Relaxed structures: Im-3m Nb(110) on Pnma YScO3(001)

6 cells of Nb(110) on 1 of YScO3(001), with [1-1-1] along [100]; the film is strained by +0.2% and −2.2% in the plane and +1.7% along its normal. The learned potential PET-MAD placed the film on the substrate, for up to three pairs of terminations. DFT then relaxed up to 6 Å on each side of the interface, with the rest of the substrate held and the rest of the film rigid, and the same atoms of each slab alone.

The interface (Nb30O42Sc14Y14), relaxed in r2SCAN+rVV10:
100
Lattice="5.7148 0 0 0 7.8883 0 0 0 43.2" pbc="T T F"
O 2.092 0.181 7.055
O 2.09 3.762 7.051
O 0.326 5.915 7.32
Y 3.076 1.974 7.792
Sc 0.224 3.983 7.836
Y 2.609 5.918 7.823
Sc 0.224 7.848 7.841
O 5.346 1.972 8.087
O 4.062 4.486 8.908
O 4.067 7.343 8.91
O 1.082 4.363 9.598
O 1.086 7.458 9.598
O 2.532 1.971 9.866
Y 5.357 5.912 10.377
Sc 2.9 3.961 10.543
Sc 2.902 7.87 10.544
Y 0.382 1.973 10.653
O 3.196 5.916 11.245
O 4.611 0.572 11.583
O 4.612 3.376 11.582
O 1.756 0.532 12.215
O 1.756 3.413 12.215
O 0.326 5.916 12.539
Y 3.221 1.972 13.138
Sc 0 0 13.241
Sc 0 3.944 13.241
Y 2.494 5.916 13.343
O 5.389 1.972 13.943
O 3.959 4.476 14.266
O 3.959 7.357 14.266
O 1.102 4.476 14.924
O 1.102 7.357 14.924
O 2.531 1.972 15.247
Y 5.351 5.916 15.847
Sc 2.857 0 15.949
Sc 2.857 3.944 15.949
Y 0.364 1.972 16.052
O 3.183 5.916 16.651
O 4.613 0.532 16.974
O 4.613 3.413 16.974
O 1.756 0.532 17.632
O 1.756 3.413 17.632
O 0.326 5.916 17.956
Y 3.221 1.972 18.555
Sc 0 0 18.658
Sc 0 3.944 18.658
Y 2.494 5.916 18.76
O 5.389 1.972 19.36
O 3.959 4.476 19.683
O 3.959 7.357 19.683
O 1.102 4.481 20.316
O 1.099 7.354 20.33
O 2.526 1.976 20.661
Y 5.348 5.904 21.23
Sc 2.84 0.015 21.35
Sc 2.838 3.949 21.359
Y 0.338 1.996 21.5
O 3.186 5.932 21.997
O 4.57 3.414 22.434
O 4.559 0.578 22.477
O 1.685 0.542 23.024
O 1.649 3.404 22.981
O 0.323 5.94 23.346
Y 3.166 2.016 23.886
Y 2.553 5.964 24.128
Sc 5.707 7.828 24.087
Sc 5.673 4.034 24.151
O 3.837 4.434 24.97
O 5.169 2.101 25.143
O 3.908 7.501 25.208
Nb 3.515 3.085 26.735
Nb 4.374 5.737 26.74
Nb 2.463 0.354 26.765
Nb 5.312 0.481 26.807
Nb 0.742 2.974 26.834
Nb 1.363 5.622 26.989
Nb 1.565 1.739 29.144
Nb 4.415 1.728 29.134
Nb 3.468 6.997 29.138
Nb 2.517 4.348 29.156
Nb 5.359 4.347 29.157
Nb 0.589 7.004 29.168
Nb 2.508 0.421 31.465
Nb 5.366 0.421 31.465
Nb 0.603 3.051 31.465
Nb 3.461 3.051 31.465
Nb 1.556 5.68 31.465
Nb 4.413 5.68 31.465
Nb 1.556 1.738 33.84
Nb 4.413 1.738 33.84
Nb 2.508 4.368 33.84
Nb 5.366 4.368 33.84
Nb 0.604 6.997 33.84
Nb 3.461 6.997 33.84
Nb 2.507 0.423 36.097
Nb 5.365 0.423 36.097
Nb 0.603 3.052 36.097
Nb 3.46 3.052 36.097
Nb 1.555 5.682 36.097
Nb 4.412 5.682 36.097

The strained slab of Im-3m Nb(110) alone (Nb30), relaxed in r2SCAN+rVV10:
30
Lattice="5.7148 0 0 0 7.8883 0 0 0 22.4" pbc="T T F"
Nb 2.532 0.466 6.6
Nb 5.389 0.466 6.6
Nb 0.627 3.096 6.6
Nb 3.484 3.096 6.6
Nb 1.579 5.725 6.6
Nb 4.437 5.725 6.6
Nb 1.579 1.78 8.854
Nb 4.437 1.78 8.854
Nb 2.532 4.41 8.854
Nb 5.389 4.41 8.854
Nb 0.627 7.039 8.854
Nb 3.484 7.039 8.854
Nb 2.532 0.466 11.197
Nb 5.389 0.466 11.197
Nb 0.627 3.095 11.197
Nb 3.484 3.095 11.197
Nb 1.579 5.724 11.197
Nb 4.437 5.724 11.197
Nb 1.579 1.782 13.572
Nb 4.437 1.782 13.572
Nb 2.532 4.412 13.572
Nb 5.389 4.412 13.572
Nb 0.627 7.041 13.572
Nb 3.484 7.041 13.572
Nb 2.531 0.467 15.829
Nb 5.388 0.467 15.829
Nb 0.626 3.097 15.829
Nb 3.483 3.097 15.829
Nb 1.578 5.726 15.829
Nb 4.436 5.726 15.829
